Relaxed structures: Fm-3m LiI(100) on P-62m CaAgP(10-10)

5 cells of LiI(100) on 3 of CaAgP(10-10), with [011] along [0001]; the film is strained by −0.4% and −1.1% in the plane and +0.8% along its normal. The learned potential PET-MAD placed the film on the substrate, for up to three pairs of terminations. DFT then relaxed up to 6 Å on each side of the interface, with the rest of the substrate held and the rest of the film rigid, and the same atoms of each slab alone.

The interface (36 Ag, 36 Ca, 35 I, 35 Li and 36 P atoms), relaxed in r2SCAN+rVV10:
178
Lattice="4.1728 0 0 0 21.012 0 0 0 57.6" pbc="T T F"
Ca 4.171 1.841 6.755
Ca 4.171 8.845 6.755
Ca 4.171 15.849 6.755
P 2.083 0.095 7.207
P 2.083 7.099 7.207
P 2.083 14.103 7.207
Ag 2.081 4.626 7.842
Ag 2.081 11.63 7.842
Ag 2.081 18.634 7.842
P 0 3.505 9.133
P 0 10.509 9.133
P 0 17.513 9.133
Ag 2.085 1.779 9.23
Ca 4.17 6.436 9.163
Ag 2.085 8.783 9.23
Ca 4.17 13.44 9.163
Ag 2.085 15.787 9.23
Ca 4.17 20.444 9.163
Ag 2.085 4.391 10.745
Ag 2.085 11.395 10.745
Ag 2.085 18.399 10.745
P 2.085 0.011 11.248
P 2.085 7.015 11.248
P 2.085 14.019 11.248
Ca 0 2.057 11.695
Ca 0 9.061 11.695
Ca 0 16.065 11.695
Ca 0 5.559 12.757
Ca 0 12.563 12.757
Ca 0 19.567 12.757
P 2.086 3.502 13.237
P 2.086 10.506 13.237
P 2.086 17.51 13.237
Ag 2.086 0.879 13.736
Ag 2.086 7.883 13.736
Ag 2.086 14.887 13.736
P 0 0 15.259
Ca 0 2.889 15.259
Ag 2.086 5.245 15.259
P 0 7.004 15.259
Ca 0 9.893 15.259
Ag 2.086 12.249 15.259
P 0 14.008 15.259
Ca 0 16.897 15.259
Ag 2.086 19.253 15.259
Ag 2.086 0.879 16.782
Ag 2.086 7.883 16.782
Ag 2.086 14.887 16.782
P 2.086 3.502 17.281
P 2.086 10.506 17.281
P 2.086 17.51 17.281
Ca 0 5.559 17.761
Ca 0 12.563 17.761
Ca 0 19.567 17.761
Ca 0 2.057 18.822
Ca 0 9.061 18.822
Ca 0 16.065 18.822
P 2.086 0 19.303
P 2.086 7.004 19.303
P 2.086 14.008 19.303
Ag 2.086 4.381 19.801
Ag 2.086 11.385 19.801
Ag 2.086 18.389 19.801
Ag 2.086 1.744 21.324
P 0 3.502 21.324
Ca 0 6.391 21.324
Ag 2.086 8.747 21.324
P 0 10.506 21.324
Ca 0 13.395 21.324
Ag 2.086 15.751 21.324
P 0 17.51 21.324
Ca 0 20.399 21.324
Ag 2.086 4.381 22.847
Ag 2.086 11.385 22.847
Ag 2.086 18.389 22.847
P 2.086 0 23.346
P 2.086 7.004 23.346
P 2.086 14.008 23.346
Ca 0 2.057 23.827
Ca 0 9.061 23.827
Ca 0 16.065 23.827
Ca 4.172 5.553 24.901
Ca 4.172 12.55 24.902
Ca 4.172 19.562 24.896
P 2.085 3.503 25.342
P 2.085 17.501 25.341
P 2.085 10.5 25.358
Ag 2.085 0.866 25.841
Ag 2.085 7.869 25.83
Ag 2.086 14.864 25.818
Ca 4.17 2.881 27.397
Ag 2.083 5.284 27.355
Ca 4.169 9.912 27.419
Ag 2.083 12.281 27.388
Ca 4.17 16.91 27.403
Ag 2.084 19.288 27.356
P 4.171 20.993 27.443
P 4.169 6.99 27.477
P 4.17 13.966 27.471
Ag 2.083 8.071 28.732
Ag 2.083 15.074 28.704
Ag 2.084 1.031 28.792
P 2.082 3.584 29.298
P 2.084 17.563 29.295
P 2.08 10.577 29.368
Ca 4.168 5.319 29.902
Ca 4.166 12.373 29.928
Ca 4.17 19.418 29.905
Li 2.071 2.452 31.413
Li 2.071 16.697 31.459
Li 2.07 9.61 31.6
I 2.083 20.773 31.84
I 0.029 7.392 32.328
I 4.157 15.153 32.337
I 4.157 3.433 32.989
I 4.144 11.353 33.005
Li 2.082 5.444 33.2
Li 2.064 13.314 33.269
I 2.052 17.92 35.675
I 2.052 1.081 35.928
Li 4.137 3.085 35.876
I 2.064 5.4 35.949
I 2.057 13.749 35.943
I 2.058 9.475 35.953
Li 4.142 11.486 35.977
Li 4.138 15.946 35.986
Li 4.134 20.068 36
Li 4.146 7.476 36.061
Li 2.056 1.115 38.916
I 4.142 3.216 38.916
Li 2.056 5.317 38.916
I 4.142 7.419 38.916
Li 2.056 9.52 38.916
I 4.142 11.621 38.916
Li 2.056 13.722 38.916
I 4.142 15.823 38.916
Li 2.056 17.925 38.916
I 4.142 20.026 38.916
I 2.056 1.115 41.923
Li 4.142 3.216 41.923
I 2.056 5.317 41.923
Li 4.142 7.419 41.923
I 2.056 9.52 41.923
Li 4.142 11.621 41.923
I 2.056 13.722 41.923
Li 4.142 15.823 41.923
I 2.056 17.925 41.923
Li 4.142 20.026 41.923
Li 2.056 1.115 44.931
I 4.142 3.216 44.931
Li 2.056 5.317 44.931
I 4.142 7.419 44.931
Li 2.056 9.52 44.931
I 4.142 11.621 44.931
Li 2.056 13.722 44.931
I 4.142 15.823 44.931
Li 2.056 17.925 44.931
I 4.142 20.026 44.931
I 2.061 1.113 47.863
I 2.061 5.316 47.863
I 2.061 9.518 47.863
I 2.061 13.721 47.863
I 2.061 17.923 47.863
Li 4.155 3.223 48
Li 4.155 7.425 48
Li 4.155 11.628 48
Li 4.155 15.83 48
Li 4.155 20.032 48
Li 2.06 1.115 50.662
Li 2.06 5.318 50.662
Li 2.06 9.52 50.662
Li 2.06 13.722 50.662
Li 2.06 17.925 50.662
I 4.146 3.212 50.939
I 4.146 7.414 50.939
I 4.146 11.616 50.939
I 4.146 15.819 50.939
I 4.146 20.021 50.939

The strained slab of Fm-3m LiI(100) alone (35 I and 35 Li atoms), relaxed in r2SCAN+rVV10:
70
Lattice="4.1728 0 0 0 21.012 0 0 0 32" pbc="T T F"
I 4.137 3.216 6.979
I 4.132 7.419 6.979
I 4.13 11.622 6.981
I 4.129 15.832 6.971
I 4.132 20.028 6.981
Li 2.039 1.101 7.271
Li 2.045 5.31 7.266
Li 2.042 9.506 7.272
Li 2.039 13.713 7.272
Li 2.045 17.913 7.27
Li 4.128 3.221 9.903
Li 4.125 7.424 9.905
Li 4.124 11.629 9.908
Li 4.126 15.837 9.903
Li 4.122 20.038 9.911
I 2.04 1.119 10.071
I 2.041 5.322 10.067
I 2.039 9.524 10.072
I 2.038 13.73 10.065
I 2.038 17.929 10.066
Li 2.038 1.121 13.006
I 4.124 3.223 13.006
Li 2.038 5.324 13.006
I 4.124 7.425 13.006
Li 2.038 9.526 13.006
I 4.124 11.627 13.006
Li 2.038 13.729 13.006
I 4.124 15.83 13.006
Li 2.038 17.931 13.006
I 4.124 20.032 13.006
I 2.038 1.121 16.014
Li 4.124 3.223 16.014
I 2.038 5.324 16.014
Li 4.124 7.425 16.014
I 2.038 9.526 16.014
Li 4.124 11.627 16.014
I 2.038 13.729 16.014
Li 4.124 15.83 16.014
I 2.038 17.931 16.014
Li 4.124 20.032 16.014
Li 2.038 1.121 19.022
I 4.124 3.223 19.022
Li 2.038 5.324 19.022
I 4.124 7.425 19.022
Li 2.038 9.526 19.022
I 4.124 11.627 19.022
Li 2.038 13.729 19.022
I 4.124 15.83 19.022
Li 2.038 17.931 19.022
I 4.124 20.032 19.022
I 2.043 1.12 21.953
I 2.043 5.322 21.953
I 2.043 9.524 21.953
I 2.043 13.727 21.953
I 2.043 17.929 21.953
Li 4.138 3.229 22.09
Li 4.138 7.432 22.09
Li 4.138 11.634 22.09
Li 4.138 15.836 22.09
Li 4.138 20.039 22.09
Li 2.042 1.121 24.753
Li 2.042 5.324 24.753
Li 2.042 9.526 24.753
Li 2.042 13.729 24.753
Li 2.042 17.931 24.753
I 4.128 3.218 25.029
I 4.128 7.42 25.029
I 4.128 11.623 25.029
I 4.128 15.825 25.029
I 4.128 20.027 25.029

The interface (36 Ag, 36 Ca, 35 I, 35 Li and 36 P atoms), relaxed in r2SCAN+rVV10:
178
Lattice="4.1728 0 0 0 21.012 0 0 0 57.6" pbc="T T F"
P 0.003 0.016 7.276
Ca 4.172 2.828 7.285
P 0.003 7.02 7.276
Ca 4.172 9.832 7.285
P 0.003 14.024 7.276
Ca 4.172 16.836 7.285
Ag 2.088 5.462 7.425
Ag 2.088 12.466 7.425
Ag 2.088 19.47 7.425
Ag 2.083 0.912 8.752
Ag 2.083 7.916 8.752
Ag 2.083 14.92 8.752
P 2.087 3.493 9.156
P 2.087 10.497 9.156
P 2.087 17.501 9.156
Ca 4.172 5.591 9.76
Ca 4.172 12.595 9.76
Ca 4.172 19.599 9.76
Ca 4.172 2.028 10.786
Ca 4.172 9.032 10.786
Ca 4.172 16.036 10.786
P 2.086 -0.001 11.297
P 2.086 7.003 11.297
P 2.086 14.007 11.297
Ag 2.086 4.381 11.766
Ag 2.086 11.385 11.766
Ag 2.086 18.389 11.766
Ag 2.086 1.744 13.289
P 0 3.502 13.289
Ca 0 6.391 13.289
Ag 2.086 8.747 13.289
P 0 10.506 13.289
Ca 0 13.395 13.289
Ag 2.086 15.751 13.289
P 0 17.51 13.289
Ca 0 20.399 13.289
Ag 2.086 4.381 14.812
Ag 2.086 11.385 14.812
Ag 2.086 18.389 14.812
P 2.086 0 15.311
P 2.086 7.004 15.311
P 2.086 14.008 15.311
Ca 0 2.057 15.791
Ca 0 9.061 15.791
Ca 0 16.065 15.791
Ca 0 5.559 16.852
Ca 0 12.563 16.852
Ca 0 19.567 16.852
P 2.086 3.502 17.332
P 2.086 10.506 17.332
P 2.086 17.51 17.332
Ag 2.086 0.879 17.831
Ag 2.086 7.883 17.831
Ag 2.086 14.887 17.831
P 0 0 19.354
Ca 0 2.889 19.354
Ag 2.086 5.245 19.354
P 0 7.004 19.354
Ca 0 9.893 19.354
Ag 2.086 12.249 19.354
P 0 14.008 19.354
Ca 0 16.897 19.354
Ag 2.086 19.253 19.354
Ag 2.086 0.879 20.877
Ag 2.086 7.883 20.877
Ag 2.086 14.887 20.877
P 2.086 3.502 21.376
P 2.086 10.506 21.376
P 2.086 17.51 21.376
Ca 0 5.559 21.857
Ca 0 12.563 21.857
Ca 0 19.567 21.857
Ca 0 2.057 22.918
Ca 0 9.061 22.918
Ca 0 16.065 22.918
P 2.086 0 23.398
P 2.086 7.004 23.398
P 2.086 14.008 23.398
Ag 2.086 4.381 23.897
Ag 2.086 11.385 23.897
Ag 2.086 18.389 23.897
Ag 2.089 1.748 25.403
P 0.001 3.511 25.374
Ca 0 6.392 25.414
Ag 2.087 8.75 25.391
P 0 10.524 25.364
Ag 2.086 15.734 25.411
P 0.002 17.517 25.366
Ca 0.002 20.417 25.413
Ca 0 13.395 25.472
Ag 2.092 18.424 26.845
Ag 2.088 4.395 26.899
Ag 2.086 11.425 26.904
P 2.089 0.01 27.439
P 2.086 6.97 27.423
P 2.086 13.979 27.555
Ca 0 9.123 27.85
Ca 0.01 2.149 27.882
Ca 4.172 16.154 27.882
Ca 4.172 5.484 29.002
Ca 0.004 19.496 28.967
Ca 0 12.421 29.23
P 2.086 10.505 29.285
P 2.079 17.613 29.279
P 2.085 3.56 29.384
Ag 2.12 1.079 29.791
Ag 2.086 8.007 29.751
Ag 2.084 15.139 29.82
Li 2.069 4.682 31.625
I 0.002 7.217 31.728
Li 2.093 10.086 31.653
Li 2.397 17.926 31.66
I 4.015 20.526 31.899
I 4.16 15.53 32.125
I 0.005 11.666 32.596
Li 2.043 1.51 32.713
Li 2.094 13.631 32.778
I 4.151 3.343 32.852
I 2.079 17.98 35.081
I 2.081 9.536 35.416
Li 4.165 15.916 35.405
I 2.058 1.065 35.506
I 2.077 5.487 35.546
Li 4.167 11.547 35.526
I 2.078 13.822 35.526
Li 4.149 20.078 35.521
Li 4.167 3.487 35.595
Li 4.165 7.481 35.605
Li 2.074 1.179 38.467
I 4.16 3.28 38.467
Li 2.074 5.381 38.467
I 4.16 7.482 38.467
Li 2.074 9.584 38.467
I 4.16 11.685 38.467
Li 2.074 13.786 38.467
I 4.16 15.887 38.467
Li 2.074 17.988 38.467
I 4.16 20.09 38.467
I 2.074 1.179 41.475
Li 4.16 3.28 41.475
I 2.074 5.381 41.475
Li 4.16 7.482 41.475
I 2.074 9.584 41.475
Li 4.16 11.685 41.475
I 2.074 13.786 41.475
Li 4.16 15.887 41.475
I 2.074 17.988 41.475
Li 4.16 20.09 41.475
Li 2.074 1.179 44.483
I 4.16 3.28 44.483
Li 2.074 5.381 44.483
I 4.16 7.482 44.483
Li 2.074 9.584 44.483
I 4.16 11.685 44.483
Li 2.074 13.786 44.483
I 4.16 15.887 44.483
Li 2.074 17.988 44.483
I 4.16 20.09 44.483
I 2.079 1.177 47.414
I 2.079 5.38 47.414
I 2.079 9.582 47.414
I 2.079 13.784 47.414
I 2.079 17.987 47.414
Li 0.001 3.287 47.552
Li 0.001 7.489 47.552
Li 0.001 11.691 47.552
Li 0.001 15.894 47.552
Li 0.001 20.096 47.552
Li 2.078 1.179 50.214
Li 2.078 5.381 50.214
Li 2.078 9.584 50.214
Li 2.078 13.786 50.214
Li 2.078 17.989 50.214
I 4.164 3.275 50.49
I 4.164 7.478 50.49
I 4.164 11.68 50.49
I 4.164 15.883 50.49
I 4.164 20.085 50.49

The interface (36 Ag, 36 Ca, 35 I, 35 Li and 36 P atoms), relaxed in r2SCAN+rVV10:
178
Lattice="4.1728 0 0 0 21.012 0 0 0 57.6" pbc="T T F"
Ag 2.085 1.207 7.075
Ag 2.085 8.211 7.075
Ag 2.085 15.215 7.075
P 2.087 3.642 7.341
P 2.087 10.646 7.341
P 2.087 17.65 7.341
Ca 0.001 5.488 7.6
Ca 0.001 12.492 7.6
Ca 0.001 19.496 7.6
Ca 4.171 2.212 8.884
Ca 4.171 9.216 8.884
Ca 4.171 16.22 8.884
P 2.086 6.979 9.284
P 2.086 13.983 9.284
P 2.086 20.987 9.284
Ag 2.081 4.417 9.832
Ag 2.081 11.421 9.832
Ag 2.081 18.425 9.832
Ag 2.087 1.753 11.332
Ca 4.172 6.405 11.301
Ag 2.087 8.757 11.332
Ca 4.172 13.409 11.301
Ag 2.087 15.761 11.332
Ca 4.172 20.413 11.301
P 0.002 3.528 11.398
P 0.002 10.532 11.398
P 0.002 17.536 11.398
Ag 2.086 4.381 12.843
Ag 2.086 11.385 12.843
Ag 2.086 18.389 12.843
P 2.086 0 13.342
P 2.086 7.004 13.342
P 2.086 14.008 13.342
Ca 0 2.057 13.823
Ca 0 9.061 13.823
Ca 0 16.065 13.823
Ca 0 5.559 14.884
Ca 0 12.563 14.884
Ca 0 19.567 14.884
P 2.086 3.502 15.364
P 2.086 10.506 15.364
P 2.086 17.51 15.364
Ag 2.086 0.879 15.863
Ag 2.086 7.883 15.863
Ag 2.086 14.887 15.863
P 0 0 17.386
Ca 0 2.889 17.386
Ag 2.086 5.245 17.386
P 0 7.004 17.386
Ca 0 9.893 17.386
Ag 2.086 12.249 17.386
P 0 14.008 17.386
Ca 0 16.897 17.386
Ag 2.086 19.253 17.386
Ag 2.086 0.879 18.909
Ag 2.086 7.883 18.909
Ag 2.086 14.887 18.909
P 2.086 3.502 19.408
P 2.086 10.506 19.408
P 2.086 17.51 19.408
Ca 0 5.559 19.888
Ca 0 12.563 19.888
Ca 0 19.567 19.888
Ca 0 2.057 20.949
Ca 0 9.061 20.949
Ca 0 16.065 20.949
P 2.086 0 21.43
P 2.086 7.004 21.43
P 2.086 14.008 21.43
Ag 2.086 4.381 21.929
Ag 2.086 11.385 21.929
Ag 2.086 18.389 21.929
Ag 2.086 1.744 23.452
P 0 3.502 23.452
Ca 0 6.391 23.452
Ag 2.086 8.747 23.452
P 0 10.506 23.452
Ca 0 13.395 23.452
Ag 2.086 15.751 23.452
P 0 17.51 23.452
Ca 0 20.399 23.452
Ag 2.087 4.366 24.945
Ag 2.087 11.384 24.967
Ag 2.089 18.38 24.962
P 2.088 0.003 25.436
P 2.087 7.007 25.426
P 2.088 13.997 25.443
Ca 0.001 2.031 25.955
Ca 0.001 9.049 25.972
Ca 0.005 16.041 25.962
Ca 0.001 5.543 26.928
Ca 0.003 12.56 27.006
Ca 0.004 19.58 26.965
P 2.088 3.478 27.529
P 2.097 17.51 27.522
P 2.088 10.479 27.62
Ag 2.088 7.902 27.939
Ag 2.089 0.946 27.985
Ag 2.095 14.938 27.966
Ag 2.088 5.438 29.254
P 0.002 6.977 29.34
Ag 2.091 12.475 29.322
Ag 2.089 19.487 29.264
P 0.002 0.07 29.411
P 0.003 14.074 29.38
Ca 0.002 2.931 29.507
Ca 0.023 16.901 29.481
Ca 0.003 9.767 29.55
Li 4.146 20 31.602
Li 4.133 6.819 31.756
Li 4.041 14.533 31.783
I 2.147 17.189 31.91
I 2.088 3.993 31.989
I 2.084 9.059 32.174
I 1.995 12.928 32.813
I 2.063 0.16 33
Li 4.155 2.024 32.99
Li 4.088 11.051 33.047
I 4.155 6.568 35.216
Li 2.063 8.625 35.64
I 4.153 2.475 35.704
Li 2.069 4.487 35.704
I 4.143 10.693 35.727
Li 2.046 13.057 35.692
I 4.132 15.026 35.656
I 4.149 19.074 35.741
Li 2.063 0.012 35.771
Li 2.058 17.07 35.762
I 2.058 0.256 38.661
Li 4.144 2.357 38.661
I 2.058 4.458 38.661
Li 4.144 6.56 38.661
I 2.058 8.661 38.661
Li 4.144 10.762 38.661
I 2.058 12.863 38.661
Li 4.144 14.964 38.661
I 2.058 17.066 38.661
Li 4.144 19.167 38.661
Li 2.058 0.256 41.669
I 4.144 2.357 41.669
Li 2.058 4.458 41.669
I 4.144 6.56 41.669
Li 2.058 8.661 41.669
I 4.144 10.762 41.669
Li 2.058 12.863 41.669
I 4.144 14.964 41.669
Li 2.058 17.066 41.669
I 4.144 19.167 41.669
I 2.058 0.256 44.677
Li 4.144 2.357 44.677
I 2.058 4.458 44.677
Li 4.144 6.56 44.677
I 2.058 8.661 44.677
Li 4.144 10.762 44.677
I 2.058 12.863 44.677
Li 4.144 14.964 44.677
I 2.058 17.066 44.677
Li 4.144 19.167 44.677
I 4.149 2.356 47.608
I 4.149 6.558 47.608
I 4.149 10.76 47.608
I 4.149 14.963 47.608
I 4.149 19.165 47.608
Li 2.071 0.263 47.745
Li 2.071 4.465 47.745
Li 2.071 8.668 47.745
Li 2.071 12.87 47.745
Li 2.071 17.072 47.745
Li 4.149 2.357 50.408
Li 4.149 6.56 50.408
Li 4.149 10.762 50.408
Li 4.149 14.965 50.408
Li 4.149 19.167 50.408
I 2.062 0.251 50.684
I 2.062 4.454 50.684
I 2.062 8.656 50.684
I 2.062 12.859 50.684
I 2.062 17.061 50.684
